Relaxed surfaces of Ti4C2O (C2/m)

Miller indices refer to the conventional cell with roughly a = 11.3 Å, b = 3.0 Å, c = 5.3 Å, beta = 117.2°. A slab's termination, or an adsorbate's site, needn't be the most stable one. Unless it was free, the lattice is the bulk crystal's, which may come from another functional.

A (100) slab (4 C, 2 O and 8 Ti atoms), relaxed in r2SCAN with the first 8 atoms held:
14
Lattice="3.0178 0 0 0 5.2333 0 0 0 23.4245" pbc="T T F"
O 0 5.202 6.291
Ti 1.509 0.793 7.4
Ti 0 3.654 7.456
C 1.509 2.65 8.494
C 0 0.03 8.725
Ti 0 1.822 9.765
Ti 1.509 4.341 9.805
O 1.509 2.68 11.119
Ti 1.509 1.024 12.419
Ti 0 3.569 12.436
C 0 0.113 13.575
C 1.509 2.733 13.757
Ti 1.509 4.529 14.719
Ti 0 1.804 14.769

A (100) slab (4 C, 2 O and 8 Ti atoms), relaxed in r2SCAN with the first 9 atoms held:
14
Lattice="3.0178 0 0 0 5.2333 0 0 0 23.4245" pbc="T T F"
Ti 0 1.782 6.131
Ti 1.509 4.515 6.185
C 1.509 2.714 7.145
C 0 0.096 7.335
Ti 1.509 1.02 8.491
Ti 0 3.538 8.451
O 1.509 2.68 9.805
Ti 1.509 4.341 11.119
Ti 0 1.822 11.16
C 0 0.033 12.111
C 1.509 2.639 12.536
Ti 1.509 0.782 13.484
Ti 0 3.683 13.46
O 0 0.029 14.601

A (100) slab with H added as an adsorbate (8 C, 1 H, 4 O and 16 Ti atoms), relaxed in r2SCAN with the first 16 atoms held:
29
Lattice="-6.0355 0 0 -3.0178 -5.2333 0 0 0 23.4245" pbc="T T F"
O -6.036 -0.032 6.291
O -3.018 -0.032 6.291
Ti -7.544 -4.44 7.4
Ti -4.527 -4.44 7.4
Ti -6.036 -1.58 7.456
Ti -3.018 -1.58 7.456
C -4.527 -2.583 8.494
C -1.509 -2.583 8.494
C -6.036 -5.204 8.725
C -3.018 -5.204 8.725
Ti -6.036 -3.411 9.765
Ti -3.018 -3.411 9.765
Ti -4.527 -0.893 9.805
Ti -1.509 -0.893 9.805
O -4.527 -2.553 11.119
O -1.509 -2.553 11.119
Ti -7.543 -4.195 12.43
Ti -4.525 -4.204 12.417
Ti -6.043 -1.662 12.442
Ti -3.009 -1.662 12.442
C -6.034 -5.115 13.582
C -3.018 -5.115 13.582
C -4.525 -2.493 13.743
C -1.508 -2.499 13.753
Ti -4.525 -0.709 14.712
Ti -1.508 -0.701 14.725
Ti -6.021 -3.423 14.773
Ti -3.03 -3.423 14.774
H -4.525 -4.274 15.791

A (100) slab with H added as an adsorbate (8 C, 1 H, 4 O and 16 Ti atoms), relaxed in r2SCAN with the first 16 atoms held:
29
Lattice="-6.0355 0 0 -3.0178 -5.2333 0 0 0 23.4245" pbc="T T F"
O -6.036 -0.032 6.291
O -3.018 -0.032 6.291
Ti -7.544 -4.44 7.4
Ti -4.527 -4.44 7.4
Ti -6.036 -1.58 7.456
Ti -3.018 -1.58 7.456
C -4.527 -2.583 8.494
C -1.509 -2.583 8.494
C -6.036 -5.204 8.725
C -3.018 -5.204 8.725
Ti -6.036 -3.411 9.765
Ti -3.018 -3.411 9.765
Ti -4.527 -0.893 9.805
Ti -1.509 -0.893 9.805
O -4.527 -2.553 11.119
O -1.509 -2.553 11.119
Ti -7.531 -4.205 12.409
Ti -4.54 -4.205 12.409
Ti -6.036 -1.671 12.43
Ti -3.018 -1.662 12.446
C -3.018 -5.117 13.486
C -6.036 -5.126 13.596
C -4.522 -2.499 13.774
C -1.514 -2.499 13.774
Ti -4.57 -0.684 14.718
Ti -1.466 -0.684 14.718
Ti -3.018 -3.477 14.758
Ti -6.036 -3.432 14.76
H -3.018 -5.158 15.894
